Relaxed structures from a DFT study of an adlayer of BH on Mo(110)

They can include metastable forms and reference structures, such as a clean host or a free molecule. Learned potentials proposed many of the starting structures, and made any amorphous part.

A slab (B19H19Mo64), relaxed in rev-vdW-DF2 with the first 32 atoms held:
102
Lattice="10.9074 0 0 -3.6358 10.2836 0 0 0 22.5" pbc="T T F"
Mo 0 0 6
Mo 2.727 0 6
Mo 5.454 0 6
Mo 8.181 0 6
Mo -0.909 2.571 6
Mo 1.818 2.571 6
Mo 4.545 2.571 6
Mo 7.272 2.571 6
Mo -1.818 5.142 6
Mo 0.909 5.142 6
Mo 3.636 5.142 6
Mo 6.363 5.142 6
Mo -2.727 7.713 6
Mo 0 7.713 6
Mo 2.727 7.713 6
Mo 5.454 7.713 6
Mo 0.909 1.285 8.226
Mo 3.636 1.285 8.226
Mo 6.363 1.285 8.226
Mo 9.089 1.285 8.226
Mo 0 3.856 8.226
Mo 2.727 3.856 8.226
Mo 5.454 3.856 8.226
Mo 8.181 3.856 8.226
Mo -0.909 6.427 8.226
Mo 1.818 6.427 8.226
Mo 4.545 6.427 8.226
Mo 7.272 6.427 8.226
Mo -1.818 8.998 8.226
Mo 0.909 8.998 8.226
Mo 3.636 8.998 8.226
Mo 6.363 8.998 8.226
Mo 4.555 2.567 10.422
Mo 7.277 2.568 10.449
Mo 6.361 5.154 10.423
Mo -2.733 7.745 10.416
Mo 2.756 7.681 10.442
Mo 5.468 7.686 10.408
Mo -0.929 10.265 10.434
Mo 1.813 10.271 10.436
Mo 0.004 0.003 10.455
Mo 1.788 2.587 10.472
Mo 10 2.561 10.494
Mo -1.78 5.135 10.474
Mo 0.927 5.131 10.517
Mo 3.638 5.142 10.467
Mo -0.013 7.714 10.45
Mo 4.523 10.279 10.478
Mo 3.606 1.286 12.568
Mo 7.339 6.472 12.637
Mo -1.014 6.56 12.646
Mo 3.723 8.922 12.597
Mo 6.337 1.233 12.739
Mo 9.148 1.296 12.726
Mo 2.836 3.785 12.734
Mo 5.503 3.846 12.679
Mo 8.082 3.879 12.679
Mo 1.728 6.431 12.717
Mo 1.049 8.959 12.662
Mo 6.297 8.978 12.659
Mo 0.936 1.352 12.771
Mo 4.557 6.341 12.764
Mo -1.814 9.129 12.777
Mo -0.052 3.921 12.869
B 4.709 2.389 14.161
B 6.314 5.378 14.205
B 3.082 5.485 14.198
B -0.268 9.969 14.164
B 7.347 10.04 14.217
B 7.777 0.244 14.298
B 7.695 2.174 14.308
B 1.424 3.03 14.29
B 9.302 2.958 14.344
B -1.579 4.819 14.347
B 0.182 5.658 14.296
B 6.034 7.269 14.306
B 7.628 8.161 14.303
B 2.499 9.872 14.312
B 4.695 0.711 14.477
H -0.422 6.775 14.484
H 1.293 1.811 14.635
H 5.193 3.478 14.562
H 4.106 6.134 14.578
H -1.341 9.553 14.649
B 2.49 4.139 15.12
B 1.091 9.346 15.085
B 1.694 5.763 15.162
B 0.721 4.29 15.28
H 0.034 0.11 15.364
H 8.281 0.103 15.384
H 4.689 1.787 15.351
H 7.29 2.388 15.424
H 6.352 5.041 15.357
H 8.97 5.155 15.441
H 5.636 7.457 15.425
H 8.054 7.968 15.41
H 2.433 9.221 15.418
H 9.639 2.666 15.456
H 3.178 3.724 16.017
H 1.79 6.562 16.053
H 0.727 8.748 16.056
H 0.127 3.995 16.273

A slab (B19H19Mo64), relaxed in rev-vdW-DF2 with the first 32 atoms held:
102
Lattice="10.9074 0 0 -3.6358 10.2836 0 0 0 22.5" pbc="T T F"
Mo 0 0 6
Mo 2.727 0 6
Mo 5.454 0 6
Mo 8.181 0 6
Mo -0.909 2.571 6
Mo 1.818 2.571 6
Mo 4.545 2.571 6
Mo 7.272 2.571 6
Mo -1.818 5.142 6
Mo 0.909 5.142 6
Mo 3.636 5.142 6
Mo 6.363 5.142 6
Mo -2.727 7.713 6
Mo 0 7.713 6
Mo 2.727 7.713 6
Mo 5.454 7.713 6
Mo 0.909 1.285 8.226
Mo 3.636 1.285 8.226
Mo 6.363 1.285 8.226
Mo 9.089 1.285 8.226
Mo 0 3.856 8.226
Mo 2.727 3.856 8.226
Mo 5.454 3.856 8.226
Mo 8.181 3.856 8.226
Mo -0.909 6.427 8.226
Mo 1.818 6.427 8.226
Mo 4.545 6.427 8.226
Mo 7.272 6.427 8.226
Mo -1.818 8.998 8.226
Mo 0.909 8.998 8.226
Mo 3.636 8.998 8.226
Mo 6.363 8.998 8.226
Mo 1.808 2.588 10.431
Mo 4.56 2.555 10.383
Mo 0.919 5.148 10.442
Mo 6.376 5.128 10.367
Mo -2.703 7.699 10.372
Mo -0.904 10.276 10.382
Mo 8.183 0.006 10.477
Mo 10.887 0.011 10.475
Mo -0.906 2.581 10.461
Mo 7.298 2.553 10.514
Mo -1.793 5.119 10.487
Mo 3.63 5.153 10.459
Mo 0.016 7.7 10.506
Mo 2.726 7.718 10.463
Mo 5.443 7.714 10.469
Mo 1.846 10.263 10.559
Mo 7.28 6.407 12.54
Mo 3.49 1.364 12.569
Mo -0.01 3.821 12.639
Mo 5.43 3.888 12.56
Mo -1.904 9.03 12.581
Mo 9.077 1.206 12.725
Mo 0.938 1.271 12.681
Mo 2.769 3.828 12.744
Mo 1.817 6.418 12.657
Mo -0.895 6.456 12.745
Mo 6.457 8.897 12.703
Mo 8.182 3.816 12.764
Mo 4.657 6.316 12.75
Mo 3.745 8.842 12.824
Mo 0.807 9.122 12.843
Mo 6.206 1.321 12.89
B 7.567 0.365 14.095
B 4.617 2.536 14.2
B 6.607 4.995 14.205
B -2.495 7.508 14.2
B 2.107 8.001 14.162
B -0.849 10.207 14.215
B 10.545 0.342 14.313
B -0.516 2.349 14.289
B 1.499 4.934 14.324
B 8.375 5.643 14.306
B 4.467 0.687 14.426
B 6.39 3.187 14.398
B -0.861 8.315 14.366
B 1.156 3.225 14.52
B 5.26 9.783 14.526
B 3.245 5.458 14.557
B 3.524 7.202 14.608
B 5.121 7.933 14.605
H 1.423 8.961 14.606
H 6.564 0.866 14.665
B 1.956 6.539 15.074
H 6.058 7.466 15.179
H 2.408 0.11 15.347
H 1.683 2.528 15.345
H 4.313 2.802 15.34
H 0.919 4.363 15.329
H 8.89 5.274 15.33
H 8.058 7.697 15.344
H 0.161 0.143 15.376
H 9.945 2.407 15.412
H 3.807 4.767 15.36
H 6.319 5.269 15.351
H -0.445 7.99 15.44
H 6.845 2.899 15.468
H 4.745 0.476 15.574
H 4.22 7.672 15.614
H 5.182 9.732 15.746
H 1.399 6.685 16.126

A slab (B19H19Mo64), relaxed in rev-vdW-DF2 with the first 32 atoms held:
102
Lattice="10.9074 0 0 -3.6358 10.2836 0 0 0 22.5" pbc="T T F"
Mo 0 0 6
Mo 2.727 0 6
Mo 5.454 0 6
Mo 8.181 0 6
Mo -0.909 2.571 6
Mo 1.818 2.571 6
Mo 4.545 2.571 6
Mo 7.272 2.571 6
Mo -1.818 5.142 6
Mo 0.909 5.142 6
Mo 3.636 5.142 6
Mo 6.363 5.142 6
Mo -2.727 7.713 6
Mo 0 7.713 6
Mo 2.727 7.713 6
Mo 5.454 7.713 6
Mo 0.909 1.285 8.226
Mo 3.636 1.285 8.226
Mo 6.363 1.285 8.226
Mo 9.089 1.285 8.226
Mo 0 3.856 8.226
Mo 2.727 3.856 8.226
Mo 5.454 3.856 8.226
Mo 8.181 3.856 8.226
Mo -0.909 6.427 8.226
Mo 1.818 6.427 8.226
Mo 4.545 6.427 8.226
Mo 7.272 6.427 8.226
Mo -1.818 8.998 8.226
Mo 0.909 8.998 8.226
Mo 3.636 8.998 8.226
Mo 6.363 8.998 8.226
Mo 1.808 2.588 10.431
Mo 4.559 2.555 10.383
Mo 0.919 5.147 10.443
Mo 6.376 5.127 10.367
Mo -2.703 7.699 10.371
Mo -0.904 10.275 10.382
Mo 8.183 0.006 10.477
Mo 10.888 0.01 10.475
Mo -0.905 2.58 10.463
Mo 7.297 2.553 10.514
Mo -1.792 5.118 10.487
Mo 3.63 5.154 10.459
Mo 0.016 7.7 10.506
Mo 2.725 7.718 10.463
Mo 5.443 7.714 10.469
Mo 1.847 10.263 10.559
Mo 7.28 6.405 12.539
Mo 3.49 1.363 12.569
Mo -0.01 3.82 12.64
Mo 5.43 3.886 12.559
Mo -1.905 9.028 12.581
Mo 9.074 1.206 12.722
Mo 0.937 1.268 12.68
Mo 2.769 3.827 12.746
Mo 1.817 6.417 12.657
Mo -0.895 6.455 12.744
Mo 6.457 8.896 12.703
Mo 8.181 3.814 12.763
Mo 4.657 6.314 12.75
Mo 3.747 8.838 12.826
Mo 0.808 9.121 12.844
Mo 6.207 1.321 12.891
B 7.567 0.361 14.097
B 4.617 2.535 14.201
B 6.606 4.994 14.205
B -2.495 7.506 14.2
B 2.107 8 14.164
B -0.85 10.206 14.215
B 10.544 0.343 14.315
B -0.508 2.341 14.289
B 1.502 4.933 14.325
B 8.376 5.641 14.305
B 4.465 0.686 14.428
B 6.39 3.186 14.398
B -0.861 8.314 14.367
B 1.159 3.221 14.52
B 5.259 9.779 14.525
B 3.246 5.458 14.557
B 3.524 7.202 14.609
B 5.123 7.935 14.613
H 1.424 8.96 14.608
H 6.565 0.864 14.667
B 1.955 6.536 15.072
H 6.059 7.459 15.18
H 2.406 0.11 15.347
H 1.683 2.527 15.35
H 4.313 2.802 15.34
H 0.917 4.36 15.328
H 8.889 5.272 15.33
H 8.057 7.694 15.343
H 0.151 0.135 15.381
H 9.944 2.402 15.409
H 3.811 4.769 15.361
H 6.318 5.27 15.351
H -0.446 7.989 15.441
H 6.846 2.898 15.467
H 4.743 0.475 15.575
H 4.219 7.669 15.617
H 5.179 9.703 15.744
H 1.397 6.683 16.124

A slab (B25H25Mo64), relaxed in rev-vdW-DF2 with the first 32 atoms held:
114
Lattice="10.9074 0 0 -3.6358 10.2836 0 0 0 22.5" pbc="T T F"
Mo 0 0 6
Mo 2.727 0 6
Mo 5.454 0 6
Mo 8.181 0 6
Mo -0.909 2.571 6
Mo 1.818 2.571 6
Mo 4.545 2.571 6
Mo 7.272 2.571 6
Mo -1.818 5.142 6
Mo 0.909 5.142 6
Mo 3.636 5.142 6
Mo 6.363 5.142 6
Mo -2.727 7.713 6
Mo 0 7.713 6
Mo 2.727 7.713 6
Mo 5.454 7.713 6
Mo 0.909 1.285 8.226
Mo 3.636 1.285 8.226
Mo 6.363 1.285 8.226
Mo 9.089 1.285 8.226
Mo 0 3.856 8.226
Mo 2.727 3.856 8.226
Mo 5.454 3.856 8.226
Mo 8.181 3.856 8.226
Mo -0.909 6.427 8.226
Mo 1.818 6.427 8.226
Mo 4.545 6.427 8.226
Mo 7.272 6.427 8.226
Mo -1.818 8.998 8.226
Mo 0.909 8.998 8.226
Mo 3.636 8.998 8.226
Mo 6.363 8.998 8.226
Mo 0.016 0.024 10.434
Mo 4.541 2.598 10.379
Mo 6.351 5.16 10.424
Mo 5.412 7.713 10.438
Mo 8.146 7.7 10.367
Mo -0.911 10.25 10.377
Mo 1.867 10.231 10.445
Mo 8.195 0.036 10.459
Mo -0.884 2.564 10.538
Mo 1.789 2.565 10.504
Mo 7.302 2.588 10.451
Mo -1.804 5.146 10.48
Mo 0.927 5.11 10.534
Mo 3.59 5.137 10.475
Mo 0.013 7.69 10.486
Mo 2.732 7.701 10.502
Mo 3.752 1.208 12.483
Mo 6.416 9.038 12.525
Mo 6.307 1.364 12.629
Mo 5.502 3.916 12.619
Mo -1.013 6.49 12.63
Mo -1.839 8.985 12.602
Mo 8.149 3.867 12.685
Mo 7.216 6.445 12.668
Mo 9.119 1.217 12.753
Mo 1.032 1.282 12.825
Mo -0.02 3.93 12.847
Mo 4.494 6.33 12.758
Mo 1.779 6.494 12.848
Mo 0.794 8.99 12.791
Mo 2.87 3.698 12.854
Mo 3.769 9.072 12.891
B 2.653 0.103 14.052
B 4.572 2.481 14.087
B 7.666 2.218 14.241
B 7.686 8.001 14.2
B 2.228 10.066 14.185
B 1.384 2.971 14.346
B 6.899 4.887 14.318
B 3.074 5.381 14.267
B 0.229 5.652 14.3
B 5.789 7.457 14.277
B 2.378 8.231 14.32
B 2.875 1.861 14.448
B 7.341 9.773 14.399
B 7.474 0.48 14.456
B 9.303 2.805 14.48
H 5.719 4.411 14.475
H -0.509 6.64 14.5
B 5.346 9.354 14.533
H 0.686 1.96 14.627
H 4.215 5.736 14.62
B -1.243 4.522 14.65
B 4.185 7.901 14.72
B -0.57 8.882 14.727
B 7.126 6.483 15.029
H 4.962 2.53 15.227
H 6.937 2.616 15.193
B 7.863 3.678 15.172
B 1.668 5.744 15.23
H 5.389 0.086 15.339
H 0.311 0.2 15.335
H 9.849 2.142 15.322
B 2.433 4.137 15.254
B 0.676 4.267 15.318
H 7.8 8.667 15.263
B 1.167 9.116 15.265
H -0.976 10.018 15.303
H -1.661 5.237 15.506
H 5.959 6.837 15.476
H 2.882 1.71 15.642
H 1.985 8.104 15.554
H -1.049 8.156 15.555
H 7.468 0.539 15.664
H 5.556 9.607 15.69
H 3.962 7.614 15.868
H 7.726 6.49 16.077
H 3.066 3.789 16.206
H 1.721 6.417 16.226
H 0.097 3.973 16.33
H 7.875 3.801 16.37
H 0.949 9.244 16.455

A slab (B25H25Mo64), relaxed in rev-vdW-DF2 with the first 32 atoms held:
114
Lattice="10.9074 0 0 -3.6358 10.2836 0 0 0 22.5" pbc="T T F"
Mo 0 0 6
Mo 2.727 0 6
Mo 5.454 0 6
Mo 8.181 0 6
Mo -0.909 2.571 6
Mo 1.818 2.571 6
Mo 4.545 2.571 6
Mo 7.272 2.571 6
Mo -1.818 5.142 6
Mo 0.909 5.142 6
Mo 3.636 5.142 6
Mo 6.363 5.142 6
Mo -2.727 7.713 6
Mo 0 7.713 6
Mo 2.727 7.713 6
Mo 5.454 7.713 6
Mo 0.909 1.285 8.226
Mo 3.636 1.285 8.226
Mo 6.363 1.285 8.226
Mo 9.089 1.285 8.226
Mo 0 3.856 8.226
Mo 2.727 3.856 8.226
Mo 5.454 3.856 8.226
Mo 8.181 3.856 8.226
Mo -0.909 6.427 8.226
Mo 1.818 6.427 8.226
Mo 4.545 6.427 8.226
Mo 7.272 6.427 8.226
Mo -1.818 8.998 8.226
Mo 0.909 8.998 8.226
Mo 3.636 8.998 8.226
Mo 6.363 8.998 8.226
Mo 8.155 7.691 10.336
Mo 10.883 0.053 10.421
Mo 4.55 2.601 10.393
Mo 7.313 2.561 10.444
Mo 6.356 5.142 10.382
Mo 5.425 7.722 10.419
Mo -0.902 10.275 10.366
Mo 8.184 0.014 10.51
Mo -0.885 2.566 10.523
Mo 1.783 2.608 10.501
Mo -1.793 5.143 10.476
Mo 3.589 5.137 10.459
Mo 0.034 7.676 10.499
Mo 2.707 7.718 10.521
Mo 1.88 10.227 10.463
Mo 0.922 5.133 10.576
Mo 3.762 1.224 12.49
Mo -1.87 9.023 12.47
Mo 5.518 3.895 12.62
Mo 8.14 3.871 12.59
Mo 4.516 6.327 12.552
Mo 6.46 8.95 12.555
Mo 6.333 1.331 12.671
Mo 7.213 6.394 12.668
Mo -1.006 6.527 12.672
Mo 1.05 1.295 12.78
Mo 2.883 3.736 12.87
Mo -0.068 3.943 12.909
Mo 0.773 9.01 12.924
Mo 1.921 6.503 13.029
Mo 3.808 9.012 12.969
Mo 9.208 1.183 13.053
B 2.677 0.007 14.025
B 4.582 2.45 14.107
B 5.418 7.691 14.122
B -2.725 7.801 14.077
B 7.604 2.324 14.244
B 2.308 10.098 14.24
B 1.431 2.942 14.325
B 6.91 4.877 14.335
B 0.264 5.639 14.316
B 7.118 10.246 14.256
B 9.206 3.004 14.429
B 2.244 8.29 14.423
B 7.57 0.497 14.533
B 2.91 1.766 14.476
H 5.738 4.437 14.511
B 3.276 5.375 14.49
H -0.573 6.535 14.532
B 3.667 7.259 14.548
B -1.09 8.618 14.539
B 5.434 9.635 14.506
H 0.806 1.866 14.609
H 9.812 1.908 14.705
B 6.938 6.75 14.909
B 0.718 4.219 15.191
B -1.018 4.339 15.197
H 4.243 5.303 15.21
H -1.314 9.853 15.174
H 4.945 2.564 15.252
H 6.908 2.642 15.26
B 7.786 3.706 15.313
B 1.665 5.699 15.312
H 5.855 7.425 15.328
H 7.827 7.739 15.327
B 1.187 9.304 15.283
H 5.519 0.157 15.42
B 2.428 4.089 15.353
H -3.291 10.253 15.352
H -0.876 8.07 15.584
H 7.502 0.623 15.736
H 2.891 1.617 15.669
H 3.819 7.322 15.75
H 1.96 8.317 15.72
H 5.514 9.454 15.696
H -1.548 5.227 15.795
H 6.992 6.175 15.982
H -0.094 3.887 16.144
H 2.957 3.664 16.333
H 1.65 6.36 16.316
H 0.545 9.486 16.27
H 7.769 3.761 16.52

A slab (B25H25Mo64), relaxed in rev-vdW-DF2 with the first 32 atoms held:
114
Lattice="10.9074 0 0 -3.6358 10.2836 0 0 0 22.5" pbc="T T F"
Mo 0 0 6
Mo 2.727 0 6
Mo 5.454 0 6
Mo 8.181 0 6
Mo -0.909 2.571 6
Mo 1.818 2.571 6
Mo 4.545 2.571 6
Mo 7.272 2.571 6
Mo -1.818 5.142 6
Mo 0.909 5.142 6
Mo 3.636 5.142 6
Mo 6.363 5.142 6
Mo -2.727 7.713 6
Mo 0 7.713 6
Mo 2.727 7.713 6
Mo 5.454 7.713 6
Mo 0.909 1.285 8.226
Mo 3.636 1.285 8.226
Mo 6.363 1.285 8.226
Mo 9.089 1.285 8.226
Mo 0 3.856 8.226
Mo 2.727 3.856 8.226
Mo 5.454 3.856 8.226
Mo 8.181 3.856 8.226
Mo -0.909 6.427 8.226
Mo 1.818 6.427 8.226
Mo 4.545 6.427 8.226
Mo 7.272 6.427 8.226
Mo -1.818 8.998 8.226
Mo 0.909 8.998 8.226
Mo 3.636 8.998 8.226
Mo 6.363 8.998 8.226
Mo 0.014 0.024 10.439
Mo 4.54 2.6 10.38
Mo 7.302 2.59 10.449
Mo 6.344 5.164 10.423
Mo 5.417 7.713 10.446
Mo 8.141 7.701 10.361
Mo -0.909 10.25 10.376
Mo 1.872 10.231 10.443
Mo 8.199 0.037 10.468
Mo -0.877 2.553 10.52
Mo 1.785 2.57 10.513
Mo -1.805 5.142 10.47
Mo 0.93 5.108 10.534
Mo 3.591 5.138 10.484
Mo 0.016 7.69 10.48
Mo 2.74 7.702 10.512
Mo 3.759 1.205 12.486
Mo 6.421 9.034 12.532
Mo 6.302 1.364 12.629
Mo 5.515 3.916 12.638
Mo 8.155 3.852 12.627
Mo -1.002 6.491 12.592
Mo -1.84 8.984 12.596
Mo 7.245 6.417 12.679
Mo 9.13 1.232 12.76
Mo 1.034 1.273 12.798
Mo 4.505 6.329 12.775
Mo 0.796 8.992 12.801
Mo 2.88 3.694 12.866
Mo -0.067 3.936 12.877
Mo 1.772 6.486 12.857
Mo 3.785 9.072 12.901
B 2.663 0.092 14.048
B 4.573 2.482 14.094
B 7.63 2.252 14.241
B 7.685 7.99 14.206
B 2.241 10.057 14.189
B 1.391 2.941 14.32
B 6.973 4.86 14.336
B 3.068 5.38 14.285
B 0.187 5.67 14.296
B 5.836 7.41 14.305
B 2.394 8.218 14.314
B 7.464 0.497 14.438
B 7.341 9.743 14.419
B 2.892 1.845 14.455
B 9.265 2.835 14.493
H 5.77 4.424 14.482
H -0.664 6.545 14.522
H 0.713 1.944 14.648
H 4.214 5.731 14.632
B 5.381 9.308 14.552
B 4.245 7.898 14.728
B -0.571 8.861 14.711
H 9.828 1.907 15.031
B 7.186 6.458 15.039
B -1.031 4.303 15.135
H 4.955 2.543 15.236
H 6.895 2.611 15.206
B 0.711 4.266 15.16
B 1.651 5.762 15.218
H 0.34 0.188 15.332
B 7.837 3.633 15.262
B 2.429 4.133 15.275
H 7.812 8.655 15.271
B 1.18 9.103 15.255
H -0.973 9.999 15.294
H 5.427 0.065 15.355
H 6.009 6.772 15.495
H -1.035 8.135 15.544
H 7.522 0.565 15.643
H 2.889 1.7 15.649
H 2.001 8.096 15.55
H -1.585 5.173 15.73
H 5.572 9.608 15.701
H 3.974 7.606 15.866
H -0.091 3.924 16.11
H 7.797 6.484 16.079
H 3.023 3.782 16.249
H 1.669 6.397 16.241
H 0.931 9.229 16.438
H 7.78 3.715 16.464

A slab (B25H25Mo64), relaxed in rev-vdW-DF2 with the first 32 atoms held:
114
Lattice="10.9074 0 0 -3.6358 10.2836 0 0 0 22.5" pbc="T T F"
Mo 0 0 6
Mo 2.727 0 6
Mo 5.454 0 6
Mo 8.181 0 6
Mo -0.909 2.571 6
Mo 1.818 2.571 6
Mo 4.545 2.571 6
Mo 7.272 2.571 6
Mo -1.818 5.142 6
Mo 0.909 5.142 6
Mo 3.636 5.142 6
Mo 6.363 5.142 6
Mo -2.727 7.713 6
Mo 0 7.713 6
Mo 2.727 7.713 6
Mo 5.454 7.713 6
Mo 0.909 1.285 8.226
Mo 3.636 1.285 8.226
Mo 6.363 1.285 8.226
Mo 9.089 1.285 8.226
Mo 0 3.856 8.226
Mo 2.727 3.856 8.226
Mo 5.454 3.856 8.226
Mo 8.181 3.856 8.226
Mo -0.909 6.427 8.226
Mo 1.818 6.427 8.226
Mo 4.545 6.427 8.226
Mo 7.272 6.427 8.226
Mo -1.818 8.998 8.226
Mo 0.909 8.998 8.226
Mo 3.636 8.998 8.226
Mo 6.363 8.998 8.226
Mo 8.167 7.689 10.337
Mo -0.016 0.047 10.406
Mo 4.548 2.595 10.397
Mo 6.369 5.125 10.386
Mo 5.423 7.726 10.402
Mo -0.908 10.268 10.375
Mo 8.179 0.029 10.507
Mo -0.895 2.584 10.549
Mo 1.795 2.601 10.488
Mo 7.314 2.571 10.466
Mo -1.792 5.138 10.494
Mo 3.587 5.138 10.454
Mo 0.033 7.681 10.498
Mo 2.701 7.724 10.515
Mo 1.874 10.235 10.468
Mo 0.921 5.141 10.571
Mo 3.747 1.221 12.503
Mo 4.504 6.33 12.537
Mo -1.897 9.025 12.473
Mo 6.449 8.954 12.535
Mo 5.491 3.911 12.614
Mo 7.192 6.424 12.62
Mo 6.321 1.355 12.674
Mo 8.153 3.907 12.741
Mo -1.016 6.51 12.731
Mo 1.024 1.304 12.796
Mo 0.027 3.928 12.849
Mo 9.143 1.173 12.879
Mo 2.864 3.739 12.855
Mo 0.735 9.002 12.923
Mo 3.767 9.015 12.939
Mo 1.922 6.507 13.02
B -0.985 10.28 14.037
B 4.564 2.455 14.105
B -2.697 7.74 14.075
B 5.363 7.745 14.102
B 10.7 0.032 14.23
B 2.283 10.108 14.225
B 7.665 2.253 14.264
B 0.308 5.595 14.304
B 1.415 2.962 14.362
B 6.823 4.945 14.39
B 2.223 8.297 14.413
B 7.568 0.484 14.507
B 2.87 1.778 14.478
B 9.29 2.899 14.503
H 5.675 4.442 14.502
B -1.31 4.688 14.52
B 3.275 5.382 14.465
H -0.322 6.686 14.462
B 3.647 7.274 14.526
B 5.415 9.644 14.464
H 0.737 1.889 14.596
B -1.151 8.591 14.554
B 6.844 6.787 14.777
H 4.946 2.56 15.244
H 6.927 2.659 15.233
B 7.813 3.719 15.196
H 4.217 5.32 15.215
H -1.359 9.853 15.182
H 0.276 0.025 15.334
B 2.438 4.086 15.333
B 1.67 5.675 15.321
H 5.851 7.393 15.348
B 1.174 9.309 15.279
H 5.498 0.17 15.404
H 9.838 2.339 15.406
B 0.685 4.214 15.361
H 7.766 7.543 15.367
H -1.646 5.322 15.478
H 6.814 5.754 15.566
H -0.914 8.066 15.61
H 7.488 0.596 15.712
H 2.878 1.614 15.669
H 3.81 7.336 15.726
H 1.96 8.333 15.717
H 5.486 9.442 15.654
H 3.009 3.667 16.293
H 1.684 6.384 16.29
H 0.526 9.491 16.261
H 7.949 3.839 16.385
H 0.094 3.949 16.367

A slab (B26H26Mo64), relaxed in rev-vdW-DF2 with the first 32 atoms held:
116
Lattice="10.9074 0 0 -3.6358 10.2836 0 0 0 22.5" pbc="T T F"
Mo 0 0 6
Mo 2.727 0 6
Mo 5.454 0 6
Mo 8.181 0 6
Mo -0.909 2.571 6
Mo 1.818 2.571 6
Mo 4.545 2.571 6
Mo 7.272 2.571 6
Mo -1.818 5.142 6
Mo 0.909 5.142 6
Mo 3.636 5.142 6
Mo 6.363 5.142 6
Mo -2.727 7.713 6
Mo 0 7.713 6
Mo 2.727 7.713 6
Mo 5.454 7.713 6
Mo 0.909 1.285 8.226
Mo 3.636 1.285 8.226
Mo 6.363 1.285 8.226
Mo 9.089 1.285 8.226
Mo 0 3.856 8.226
Mo 2.727 3.856 8.226
Mo 5.454 3.856 8.226
Mo 8.181 3.856 8.226
Mo -0.909 6.427 8.226
Mo 1.818 6.427 8.226
Mo 4.545 6.427 8.226
Mo 7.272 6.427 8.226
Mo -1.818 8.998 8.226
Mo 0.909 8.998 8.226
Mo 3.636 8.998 8.226
Mo 6.363 8.998 8.226
Mo 9.993 2.533 10.38
Mo 7.247 2.595 10.425
Mo 9.051 5.142 10.384
Mo 0.957 5.158 10.387
Mo 0.024 7.712 10.406
Mo 1.829 10.277 10.423
Mo 4.537 10.255 10.447
Mo 2.688 0.009 10.463
Mo 1.83 2.57 10.453
Mo 4.534 2.593 10.454
Mo 6.367 5.163 10.525
Mo 2.744 7.723 10.471
Mo 8.164 7.701 10.477
Mo 7.27 10.266 10.457
Mo 3.648 5.165 10.558
Mo 5.468 7.688 10.562
Mo -0.072 3.868 12.44
Mo 3.659 1.288 12.623
Mo 6.346 1.338 12.647
Mo 9.03 1.256 12.562
Mo -0.871 6.369 12.562
Mo -1.733 8.934 12.606
Mo 0.916 9.136 12.624
Mo 2.559 3.843 12.825
Mo 8.254 3.756 12.751
Mo 5.462 3.871 12.834
Mo 4.529 6.455 12.829
Mo 1.732 6.572 12.768
Mo 3.661 9.031 12.834
Mo 0.889 1.338 12.903
Mo 7.371 6.352 12.872
Mo 6.474 8.973 12.86
B -0.884 2.615 14.107
B 0.917 4.909 14.137
B 4.046 2.881 14.179
B 0.137 7.577 14.156
B 2.252 10.116 14.193
B 5.042 10.109 14.238
B 2.378 0.223 14.302
B -2.908 9.882 14.328
B 6.982 2.704 14.403
B 0.9 3.083 14.393
B 3.132 7.208 14.436
B 10.175 0.717 14.512
B 2.496 2.099 14.477
B 8.652 5.325 14.461
B 2.667 5.429 14.481
B 5.762 5.451 14.496
B 6.116 7.4 14.505
H 1.204 9.552 14.537
B -1.595 6.972 14.567
B 5.478 3.597 15.019
B 8.475 3.656 15.008
B 6.255 1.18 15.147
B 1.573 6.829 15.066
H 0.07 8.308 15.111
B 6.615 9.155 15.118
H 0.344 5.055 15.177
B 7.236 6.195 15.173
B 4.614 6.617 15.173
B 3.6 9.791 15.183
H 9.625 2.973 15.299
H -1.34 5.798 15.255
H -0.728 10.163 15.327
H 8.201 0.344 15.369
H 4.328 2.968 15.421
H 2.543 7.773 15.403
H 7.284 1.844 15.507
H 2.966 4.902 15.514
H 6.494 5.188 15.54
H -1.916 7.693 15.458
H 5.278 7.679 15.49
H -2.942 9.341 15.491
H 0.772 3.11 15.591
H 10.208 1.076 15.675
H 2.538 1.993 15.682
H 5.418 1.332 15.998
H 5.69 3.705 16.204
H 8.257 3.678 16.2
H 1.238 6.629 16.2
H 3.6 9.169 16.212
H 4.464 6.249 16.311
H 7.422 6.543 16.311
H 6.274 9.117 16.269
